Relaxed structures from a DFT study of AlMe3 adsorbed on amorphous Al2O3 with 7.2 OH per nm²

They can include metastable forms and reference structures, such as a clean host or a free molecule. Learned potentials proposed many of the starting structures, and made any amorphous part.

A slab (Al37C3H23O61), relaxed in r2SCAN+rVV10 with the first 52 atoms held:
124
Lattice="10.3634 0 0 -0.0736 10.699 0 0 0 33" pbc="T T F"
H 0.559 4.656 5
H 9.607 0.713 5.199
H 5.632 10.403 5.731
O 0.467 5.129 5.829
O 9.748 10.666 5.761
H 9.216 6.821 6.071
O 5.081 10.394 6.52
H 5.85 3.325 6.611
H 1.074 0.032 6.696
O 8.667 6.339 6.703
O 9.895 2.857 6.856
O 7.309 9.059 6.923
O 7.394 1.112 7.008
O 5.21 2.731 7.013
O 2.407 3.369 7.13
Al 9.449 4.684 7.081
Al 1.776 5.05 7.104
O 2.843 6.349 7.106
Al 8.641 10.293 7.097
O 1.708 0.529 7.281
Al 1.059 2.227 7.485
Al 5.694 1.061 7.626
O 7.882 4.029 7.639
O 9.609 8.793 7.656
Al 5.698 9.097 7.78
Al 8.473 2.212 7.85
Al 8.071 7.673 7.858
O 3.776 9.044 8.201
Al 3.864 3.176 8.336
O 0.419 4.942 8.326
O 9.387 0.712 8.424
Al 3.141 7.388 8.432
O 4.031 1.361 8.509
O 6.329 7.542 8.528
Al 2.936 10.63 8.5
O 5.972 10.427 8.972
Al 6.879 4.149 9.114
O 0.801 2.328 9.245
O 5.134 4.168 9.174
Al 10.305 8.272 9.16
O 1.593 7.613 9.329
O 9.011 7.104 9.36
O 7.605 2.534 9.503
O 2.728 4.054 9.619
Al 0.226 0.58 9.739
O 4.096 6.629 9.674
Al 0.954 4.024 9.782
O 1.936 10.629 9.955
O 7.274 5.504 10.122
Al 5.875 6.843 10.183
O 9.971 9.604 10.252
Al 4.009 4.947 10.604
Al 5.89 10.119 10.637
Al 8.892 5.932 10.704
O 10.067 4.557 10.96
Al 8.007 1.813 11.089
Al 1.989 7.28 11.078
O 9.726 1.31 11.209
O 6.367 8.446 11.186
O 4.388 10.549 11.472
O 6.887 0.545 11.578
O 2.465 5.65 11.558
O 5.236 5.968 11.617
O 0.28 7.44 11.683
Al 2.558 10.399 11.71
O 4.478 3.604 11.813
Al 10.097 9.145 11.903
O 2.755 8.522 12.064
O 7.606 3.102 12.196
O 2.276 1.467 12.274
O 8.623 5.936 12.512
O 0.891 10.24 12.531
Al 0.38 1.225 12.716
Al 3.491 2.549 12.804
Al 6.002 3.347 12.801
Al 9.698 4.366 12.831
Al 7.06 8.515 12.864
Al 5.324 0.234 13.03
O 8.81 8.632 12.957
Al 2.249 5.409 13.289
Al 5.133 6.151 13.319
O 0.167 2.882 13.37
O 5.054 1.915 13.491
Al 9.954 7.063 13.472
O 0.552 5.528 13.564
O 2.576 3.731 13.803
O 6.489 7.152 13.792
O 6.573 9.983 13.778
O 3.745 10.093 13.825
H 1.642 3.351 13.894
O 6.032 4.726 13.928
O 3.493 6.549 13.869
Al 2.857 8.358 13.942
O 9.43 0.815 13.98
Al 7.64 5.652 14.098
O 0.993 8.061 14.193
O 8.629 4.175 14.364
Al 9.168 2.503 14.693
H 3.557 10.438 14.72
Al 8.004 10.621 14.679
O 8.848 6.77 14.943
H 1.911 0.791 15.076
H 0.85 8.365 15.099
O 7.606 1.584 15.287
H 8.551 7.621 15.345
H 3.072 1.987 15.713
O 3.113 8.575 15.669
O 8.349 9.353 15.803
H 6.918 1.874 15.887
C 2.384 1.182 15.988
O 10.086 2.696 16.227
H 3.077 7.823 16.259
H 2.96 0.357 16.425
H 10.094 3.619 16.501
H 8.823 9.56 16.615
Al 0.969 1.729 17.282
H 0.162 9.942 17.379
C 10.358 0.138 17.967
H 9.27 0.27 17.993
H 1.899 4.017 18.103
C 1.491 3.118 18.583
H 0.215 10.601 18.995
H 0.663 3.447 19.221
H 2.272 2.763 19.263

A slab (Al37C3H23O61), relaxed in r2SCAN+rVV10 with the first 52 atoms held:
124
Lattice="10.3634 0 0 -0.0736 10.699 0 0 0 33" pbc="T T F"
H 0.559 4.656 5
H 9.607 0.713 5.199
H 5.632 10.403 5.731
O 0.467 5.129 5.829
O 9.748 10.666 5.761
H 9.216 6.821 6.071
O 5.081 10.394 6.52
H 5.85 3.325 6.611
H 1.074 0.032 6.696
O 8.667 6.339 6.703
O 9.895 2.857 6.856
O 7.309 9.059 6.923
O 7.394 1.112 7.008
O 5.21 2.731 7.013
O 2.407 3.369 7.13
Al 9.449 4.684 7.081
Al 1.776 5.05 7.104
O 2.843 6.349 7.106
Al 8.641 10.293 7.097
O 1.708 0.529 7.281
Al 1.059 2.227 7.485
Al 5.694 1.061 7.626
O 7.882 4.029 7.639
O 9.609 8.793 7.656
Al 5.698 9.097 7.78
Al 8.473 2.212 7.85
Al 8.071 7.673 7.858
O 3.776 9.044 8.201
Al 3.864 3.176 8.336
O 0.419 4.942 8.326
O 9.387 0.712 8.424
Al 3.141 7.388 8.432
O 4.031 1.361 8.509
O 6.329 7.542 8.528
Al 2.936 10.63 8.5
O 5.972 10.427 8.972
Al 6.879 4.149 9.114
O 0.801 2.328 9.245
O 5.134 4.168 9.174
Al 10.305 8.272 9.16
O 1.593 7.613 9.329
O 9.011 7.104 9.36
O 7.605 2.534 9.503
O 2.728 4.054 9.619
Al 0.226 0.58 9.739
O 4.096 6.629 9.674
Al 0.954 4.024 9.782
O 1.936 10.629 9.955
O 7.274 5.504 10.122
Al 5.875 6.843 10.183
O 9.971 9.604 10.252
Al 4.009 4.947 10.604
Al 5.891 10.118 10.642
Al 8.888 5.931 10.702
O 10.062 4.556 10.956
Al 8.012 1.817 11.09
Al 1.994 7.27 11.082
O 9.74 1.323 11.213
O 6.375 8.445 11.191
O 4.387 10.523 11.501
O 6.892 0.548 11.573
O 2.477 5.65 11.567
O 5.236 5.97 11.616
O 0.287 7.442 11.687
Al 2.547 10.405 11.695
O 4.512 3.573 11.771
Al 10.09 9.135 11.896
O 2.747 8.533 12.064
O 7.624 3.12 12.18
O 2.303 1.432 12.319
O 8.623 5.938 12.512
O 0.875 10.229 12.543
Al 0.382 1.21 12.723
Al 3.485 2.593 12.828
Al 6.009 3.327 12.787
Al 9.689 4.379 12.82
Al 7.066 8.507 12.873
Al 5.321 0.229 13.042
O 8.817 8.625 12.959
O 0.306 2.925 13.322
Al 2.273 5.348 13.308
Al 5.141 6.129 13.318
O 5.056 1.905 13.488
O 0.56 5.535 13.548
Al 9.977 7.064 13.478
H 1.237 3.246 13.664
O 2.633 3.742 13.805
O 6.489 7.144 13.803
O 6.582 9.983 13.778
O 9.38 0.931 13.94
O 6.055 4.713 13.918
O 3.502 6.563 13.866
Al 2.871 8.331 13.911
O 3.793 10.005 13.92
Al 7.651 5.64 14.096
O 1.029 8.072 14.231
O 8.661 4.151 14.341
Al 7.999 10.668 14.662
Al 9.125 2.518 14.88
O 8.859 6.766 14.94
H 3.797 10.314 14.851
H 0.812 8.441 15.099
O 7.548 1.583 15.328
H 8.557 7.613 15.339
O 3.213 8.342 15.736
O 8.401 9.411 15.778
H 3.97 1.196 15.979
H 6.881 1.77 15.992
H 0.733 10.339 15.992
H 3.348 7.454 16.076
O 10.119 2.48 16.27
H 9.089 9.604 16.425
H 5.273 0.075 16.455
H 0.153 3.271 16.63
C 4.256 0.416 16.694
C 1.018 9.933 16.973
H 0.483 8.985 17.144
Al 2.966 9.578 17.144
H 4.338 0.938 17.656
H 0.63 10.651 17.701
H 4.616 8.309 18.688
C 3.553 8.573 18.729
H 2.998 7.638 18.869
H 3.415 9.143 19.652

A slab (Al37C3H23O61), relaxed in r2SCAN+rVV10 with the first 52 atoms held:
124
Lattice="10.3634 0 0 -0.0736 10.699 0 0 0 33" pbc="T T F"
H 0.559 4.656 5
H 9.607 0.713 5.199
H 5.632 10.403 5.731
O 0.467 5.129 5.829
O 9.748 10.666 5.761
H 9.216 6.821 6.071
O 5.081 10.394 6.52
H 5.85 3.325 6.611
H 1.074 0.032 6.696
O 8.667 6.339 6.703
O 9.895 2.857 6.856
O 7.309 9.059 6.923
O 7.394 1.112 7.008
O 5.21 2.731 7.013
O 2.407 3.369 7.13
Al 9.449 4.684 7.081
Al 1.776 5.05 7.104
O 2.843 6.349 7.106
Al 8.641 10.293 7.097
O 1.708 0.529 7.281
Al 1.059 2.227 7.485
Al 5.694 1.061 7.626
O 7.882 4.029 7.639
O 9.609 8.793 7.656
Al 5.698 9.097 7.78
Al 8.473 2.212 7.85
Al 8.071 7.673 7.858
O 3.776 9.044 8.201
Al 3.864 3.176 8.336
O 0.419 4.942 8.326
O 9.387 0.712 8.424
Al 3.141 7.388 8.432
O 4.031 1.361 8.509
O 6.329 7.542 8.528
Al 2.936 10.63 8.5
O 5.972 10.427 8.972
Al 6.879 4.149 9.114
O 0.801 2.328 9.245
O 5.134 4.168 9.174
Al 10.305 8.272 9.16
O 1.593 7.613 9.329
O 9.011 7.104 9.36
O 7.605 2.534 9.503
O 2.728 4.054 9.619
Al 0.226 0.58 9.739
O 4.096 6.629 9.674
Al 0.954 4.024 9.782
O 1.936 10.629 9.955
O 7.274 5.504 10.122
Al 5.875 6.843 10.183
O 9.971 9.604 10.252
Al 4.009 4.947 10.604
Al 5.891 10.117 10.641
Al 8.888 5.93 10.702
O 10.062 4.556 10.955
Al 8.012 1.817 11.089
Al 1.994 7.269 11.084
O 9.74 1.322 11.214
O 6.376 8.445 11.191
O 4.387 10.521 11.503
O 6.89 0.548 11.574
O 2.482 5.653 11.57
O 5.236 5.971 11.617
O 0.287 7.444 11.685
Al 2.548 10.404 11.69
O 4.517 3.57 11.766
Al 10.091 9.137 11.896
O 2.745 8.535 12.066
O 7.623 3.119 12.177
O 2.309 1.428 12.321
O 8.623 5.937 12.511
O 0.876 10.231 12.541
Al 0.389 1.213 12.721
Al 3.49 2.593 12.827
Al 6.011 3.329 12.785
Al 9.694 4.379 12.821
Al 7.067 8.505 12.874
Al 5.333 0.23 13.038
O 8.818 8.627 12.96
O 0.314 2.926 13.32
Al 2.275 5.349 13.314
Al 5.142 6.131 13.32
O 5.061 1.903 13.488
O 0.562 5.537 13.54
Al 9.975 7.061 13.472
H 1.239 3.249 13.672
O 2.643 3.744 13.801
O 6.491 7.144 13.806
O 6.593 9.984 13.78
O 6.056 4.713 13.917
O 3.504 6.57 13.872
Al 2.869 8.333 13.912
O 3.821 9.985 13.932
O 9.397 0.932 13.95
Al 7.654 5.634 14.099
O 1.025 8.074 14.225
O 8.662 4.146 14.337
Al 8.009 10.671 14.657
Al 9.139 2.526 14.893
O 8.861 6.764 14.936
H 3.856 10.275 14.867
H 0.823 8.374 15.121
O 7.56 1.581 15.334
H 8.56 7.607 15.341
O 3.161 8.347 15.754
O 8.421 9.419 15.78
H 4.125 1.155 15.992
H 6.865 1.77 15.969
H 3.283 7.455 16.093
H 0.785 10.496 16.075
O 10.145 2.653 16.265
H 9.072 9.621 16.459
H 5.299 10.667 16.46
C 4.378 0.362 16.706
H 0.126 1.891 16.728
C 1.087 10.093 17.051
Al 3.014 9.589 17.163
H 0.479 9.201 17.265
H 4.492 0.879 17.668
H 0.886 0.134 17.811
H 4.586 8.215 18.697
C 3.545 8.552 18.745
H 2.928 7.659 18.895
H 3.456 9.137 19.666

A slab (Al37C3H23O61), relaxed in r2SCAN+rVV10 with the first 52 atoms held:
124
Lattice="10.3634 0 0 -0.0736 10.699 0 0 0 33" pbc="T T F"
H 0.559 4.656 5
H 9.607 0.713 5.199
H 5.632 10.403 5.731
O 0.467 5.129 5.829
O 9.748 10.666 5.761
H 9.216 6.821 6.071
O 5.081 10.394 6.52
H 5.85 3.325 6.611
H 1.074 0.032 6.696
O 8.667 6.339 6.703
O 9.895 2.857 6.856
O 7.309 9.059 6.923
O 7.394 1.112 7.008
O 5.21 2.731 7.013
O 2.407 3.369 7.13
Al 9.449 4.684 7.081
Al 1.776 5.05 7.104
O 2.843 6.349 7.106
Al 8.641 10.293 7.097
O 1.708 0.529 7.281
Al 1.059 2.227 7.485
Al 5.694 1.061 7.626
O 7.882 4.029 7.639
O 9.609 8.793 7.656
Al 5.698 9.097 7.78
Al 8.473 2.212 7.85
Al 8.071 7.673 7.858
O 3.776 9.044 8.201
Al 3.864 3.176 8.336
O 0.419 4.942 8.326
O 9.387 0.712 8.424
Al 3.141 7.388 8.432
O 4.031 1.361 8.509
O 6.329 7.542 8.528
Al 2.936 10.63 8.5
O 5.972 10.427 8.972
Al 6.879 4.149 9.114
O 0.801 2.328 9.245
O 5.134 4.168 9.174
Al 10.305 8.272 9.16
O 1.593 7.613 9.329
O 9.011 7.104 9.36
O 7.605 2.534 9.503
O 2.728 4.054 9.619
Al 0.226 0.58 9.739
O 4.096 6.629 9.674
Al 0.954 4.024 9.782
O 1.936 10.629 9.955
O 7.274 5.504 10.122
Al 5.875 6.843 10.183
O 9.971 9.604 10.252
Al 4.009 4.947 10.604
Al 5.896 10.139 10.647
Al 8.897 5.938 10.706
O 10.035 4.524 10.925
Al 8.037 1.838 11.102
Al 1.983 7.265 11.073
O 9.734 1.306 11.196
O 6.368 8.454 11.183
O 4.381 10.552 11.498
O 6.862 0.616 11.575
O 2.461 5.635 11.561
O 5.231 5.963 11.616
O 0.271 7.428 11.65
Al 2.546 10.382 11.682
O 4.536 3.567 11.78
Al 10.098 9.121 11.907
O 2.753 8.52 12.047
O 2.282 1.452 12.308
O 7.751 3.093 12.354
O 8.629 5.936 12.486
O 0.898 10.23 12.508
Al 0.384 1.213 12.695
Al 3.527 2.539 12.771
Al 6.047 3.34 12.812
Al 9.565 4.373 12.793
Al 7.053 8.432 12.865
O 8.802 8.638 12.98
Al 5.325 0.211 13.05
O 0.041 2.873 13.335
Al 2.215 5.399 13.297
Al 5.154 6.112 13.325
Al 9.885 6.987 13.425
O 5.073 1.903 13.504
O 0.508 5.464 13.52
O 6.585 9.944 13.743
O 2.575 3.701 13.766
O 9.45 0.722 13.937
H 1.655 3.334 13.88
O 6.009 4.67 13.939
O 3.487 6.528 13.855
O 6.446 7.153 13.853
Al 2.839 8.309 13.913
O 3.838 10.012 13.896
O 0.973 8.007 14.12
Al 9.114 2.398 14.597
Al 8.037 10.519 14.606
O 8.706 4.231 14.729
Al 7.378 5.687 14.801
H 3.831 10.057 14.87
O 8.919 6.78 14.991
H 0.825 8.3 15.029
O 7.597 1.508 15.21
H 8.715 7.642 15.418
H 6.822 1.859 15.652
O 3.014 8.585 15.661
O 8.45 9.39 15.858
H 2.007 4.825 15.979
O 10.144 2.626 16.063
H 1.186 6.384 16.127
Al 9.794 4.467 16.312
H 5.464 6.337 16.313
H 3.03 7.836 16.257
C 1.182 5.349 16.472
C 6.445 5.89 16.527
H 7.893 9.298 16.632
H 10.148 2.039 16.82
H 6.241 4.958 17.06
H 6.933 6.556 17.245
H 1.44 5.371 17.538
H 7.926 3.799 18.027
C 8.823 4.423 18.014
H 8.54 5.393 18.425
H 9.529 3.98 18.732
